Relaxed crystal structures

Ti2TaWC4 (R-3m), relaxed in r2SCAN:
{"group": "R-3m", "cell": {"a": 3.087, "c": 30.295}, "sites": [["Ta", "3a", 0, 0, 0], ["W", "3b", 0, 0, 0.5], ["Ti", "6c", 0, 0, 0.249], ["C", "6c", 0, 0, 0.1255], ["C", "6c", 0, 0, 0.3761]]}

Ti2TaWC4 (P2/m), relaxed in r2SCAN:
{"group": "P2/m", "cell": {"a": 5.344, "b": 3.084, "c": 5.357, "beta": 109.41}, "sites": [["Ti", "1a", 0, 0, 0], ["Ti", "1e", 0.5, 0.5, 0], ["W", "1g", 0.5, 0, 0.5], ["Ta", "1f", 0, 0.5, 0.5], ["C", "2m", 0.253, 0, 0.7529], ["C", "2n", 0.748, 0.5, 0.7512]]}

Ti3NbMo2C6 (C2/m), relaxed in r2SCAN:
{"group": "C2/m", "cell": {"a": 5.32, "b": 9.225, "c": 5.361, "beta": 109.33}, "sites": [["Mo", "4g", 0, 0.168, 0], ["Nb", "2b", 0, 0.5, 0], ["Ti", "2c", 0, 0, 0.5], ["Ti", "4h", 0, 0.6666, 0.5], ["C", "4i", 0.2496, 0, 0.2517], ["C", "8j", 0.2521, 0.333, 0.2555]]}

Ti2TaWC4 (I-4m2), relaxed in r2SCAN:
{"group": "I-4m2", "cell": {"a": 4.36, "c": 8.742}, "sites": [["Ti", "2a", 0, 0, 0], ["Ti", "2c", 0, 0.5, 0.25], ["W", "2b", 0, 0, 0.5], ["Ta", "2d", 0, 0.5, 0.75], ["C", "4e", 0, 0, 0.2466], ["C", "4f", 0, 0.5, 0.4975]]}

TiReC2 (P63/mmc), relaxed in PBEsol:
{"group": "P6_3/mmc", "cell": {"a": 2.975, "c": 10.198}, "sites": [["Ti", "2a", 0, 0, 0], ["Re", "2c", "1/3", "2/3", 0.25], ["C", "4f", "1/3", "2/3", 0.6251]]}

Ti2VWC4 (P2/m), relaxed in r2SCAN:
{"group": "P2/m", "cell": {"a": 5.233, "b": 3.026, "c": 5.273, "beta": 109.29}, "sites": [["Ti", "1a", 0, 0, 0], ["Ti", "1e", 0.5, 0.5, 0], ["W", "1g", 0.5, 0, 0.5], ["V", "1f", 0, 0.5, 0.5], ["C", "2m", 0.245, 0, 0.7443], ["C", "2n", 0.7527, 0.5, 0.7476]]}

Ti2TaMoC4 (P2/m), relaxed in PBEsol:
{"group": "P2/m", "cell": {"a": 5.309, "b": 3.061, "c": 5.325, "beta": 109.43}, "sites": [["Ti", "1a", 0, 0, 0], ["Ti", "1e", 0.5, 0.5, 0], ["Mo", "1g", 0.5, 0, 0.5], ["Ta", "1f", 0, 0.5, 0.5], ["C", "2m", 0.2524, 0, 0.7551], ["C", "2n", 0.7495, 0.5, 0.7533]]}

Ti2NbWC4 (P2/m), relaxed in r2SCAN:
{"group": "P2/m", "cell": {"a": 5.346, "b": 3.085, "c": 5.364, "beta": 109.37}, "sites": [["Ti", "1a", 0, 0, 0], ["Ti", "1e", 0.5, 0.5, 0], ["W", "1g", 0.5, 0, 0.5], ["Nb", "1f", 0, 0.5, 0.5], ["C", "2m", 0.2553, 0, 0.7546], ["C", "2n", 0.7467, 0.5, 0.7517]]}

Ti3NbW2C6 (C2/m), relaxed in PBEsol:
{"group": "C2/m", "cell": {"a": 5.294, "b": 9.175, "c": 5.317, "beta": 109.42}, "sites": [["W", "4g", 0, 0.1671, 0], ["Nb", "2b", 0, 0.5, 0], ["Ti", "2c", 0, 0, 0.5], ["Ti", "4h", 0, 0.6659, 0.5], ["C", "4i", 0.2474, 0, 0.2517], ["C", "8j", 0.2529, 0.3318, 0.2541]]}

Ti4VMo3C8 (R-3m), relaxed in PBEsol:
{"group": "R-3m", "cell": {"a": 6.031, "c": 14.925}, "sites": [["V", "3a", 0, 0, 0], ["Mo", "9e", 0.5, 0, 0], ["Ti", "3b", 0, 0, 0.5], ["Ti", "9d", 0.5, 0, 0.5], ["C", "6c", 0, 0, 0.2489], ["C", "18h", 0.5026, 0.4974, 0.2503]]}

TiNbC2 (P4/mmm), relaxed in PBEsol:
{"group": "P4/mmm", "cell": {"a": 3.1, "c": 4.369}, "sites": [["Ti", "1a", 0, 0, 0], ["Nb", "1d", 0.5, 0.5, 0.5], ["C", "1c", 0.5, 0.5, 0], ["C", "1b", 0, 0, 0.5]]}

Ti2NbWC4 (Cmmm), relaxed in r2SCAN:
{"group": "Cmmm", "cell": {"a": 6.189, "b": 8.713, "c": 3.096}, "sites": [["W", "2a", 0, 0, 0], ["Nb", "2b", 0.5, 0, 0], ["Ti", "4f", 0.25, 0.25, 0.5], ["C", "4h", 0.2451, 0, 0.5], ["C", "4i", 0, 0.2472, 0]]}
